Relaxed crystal structures

Th2MoC2 (I4/mmm), relaxed in r2SCAN:
{"group": "I4/mmm", "cell": {"a": 3.816, "c": 13.09}, "sites": [["Th", "4e", 0, 0, 0.3551], ["Mo", "2a", 0, 0, 0], ["C", "4e", 0, 0, 0.1558]]}

Th4MoRuC4 (Cmmm), relaxed in r2SCAN:
{"group": "Cmmm", "cell": {"a": 12.969, "b": 5.363, "c": 5.361}, "sites": [["Mo", "2a", 0, 0, 0], ["Ru", "2c", 0.5, 0, 0.5], ["Th", "4g", 0.3568, 0, 0], ["Th", "4h", 0.1465, 0, 0.5], ["C", "4g", 0.1566, 0, 0], ["C", "4h", 0.3416, 0, 0.5]]}

Th2MoC2 (C2/m), relaxed in r2SCAN:
{"group": "C2/m", "cell": {"a": 13.77, "b": 3.549, "c": 8.007, "beta": 106.82}, "sites": [["Th", "4i", 0.5291, 0, 0.2267], ["Th", "4i", 0.8205, 0, 0.373], ["Mo", "4i", 0.1811, 0, 0.0411], ["C", "4i", 0.3387, 0, 0.1213], ["C", "4i", 0.1708, 0, 0.2993]]}

Th2MoC2 (P21/m), relaxed in r2SCAN:
{"group": "P2_1/m", "cell": {"a": 8.713, "b": 3.533, "c": 6.089, "beta": 99.14}, "sites": [["Th", "2e", 0.176, 0.25, 0.6444], ["Th", "2e", 0.4252, 0.25, 0.2146], ["Mo", "2e", 0.8897, 0.25, 0.9136], ["C", "2e", 0.0259, 0.25, 0.2452], ["C", "2e", 0.6798, 0.25, 0.06]]}

Th4MoReC4 (Cm), relaxed in r2SCAN:
{"group": "Cm", "cell": {"a": 13.732, "b": 3.557, "c": 7.914, "beta": 105.82}, "sites": [["Th", "2a", 0.5291, 0, 0.2267], ["Th", "2a", 0.4662, 0, 0.7842], ["Th", "2a", 0.8216, 0, 0.3793], ["Th", "2a", 0.1744, 0, 0.6287], ["Mo", "2a", 0.1818, 0, 0.0462], ["Re", "2a", 0.8136, 0, 0.9598], ["C", "2a", 0.339, 0, 0.1147], ["C", "2a", 0.6569, 0, 0.8831], ["C", "2a", 0.171, 0, 0.3043], ["C", "2a", 0.8249, 0, 0.7063]]}

Th4NbMoC4 (Cm), relaxed in r2SCAN:
{"group": "Cm", "cell": {"a": 13.718, "b": 3.572, "c": 8.113, "beta": 106.89}, "sites": [["Th", "2a", 0.5291, 0, 0.2267], ["Th", "2a", 0.4709, 0, 0.7546], ["Th", "2a", 0.8168, 0, 0.3602], ["Th", "2a", 0.1826, 0, 0.6225], ["Mo", "2a", 0.1764, 0, 0.0297], ["Nb", "2a", 0.824, 0, 0.9549], ["C", "2a", 0.3373, 0, 0.1206], ["C", "2a", 0.6614, 0, 0.87], ["C", "2a", 0.1693, 0, 0.2922], ["C", "2a", 0.8306, 0, 0.6841]]}

Th2Mo2C3 (C2/m), relaxed in PBEsol:
{"group": "C2/m", "cell": {"a": 11.409, "b": 3.384, "c": 5.858, "beta": 104.6}, "sites": [["Th", "4i", 0.3916, 0, 0.6676], ["Mo", "4i", 0.1558, 0, 0.8878], ["C", "4i", 0.2677, 0, 0.2411], ["C", "2a", 0, 0, 0]]}

Th2Mo2C3 (C2/m), relaxed in r2SCAN:
{"group": "C2/m", "cell": {"a": 11.464, "b": 3.43, "c": 5.917, "beta": 104.6}, "sites": [["Th", "4i", 0.3914, 0, 0.6675], ["Mo", "4i", 0.156, 0, 0.8897], ["C", "4i", 0.2692, 0, 0.2407], ["C", "2a", 0, 0, 0]]}
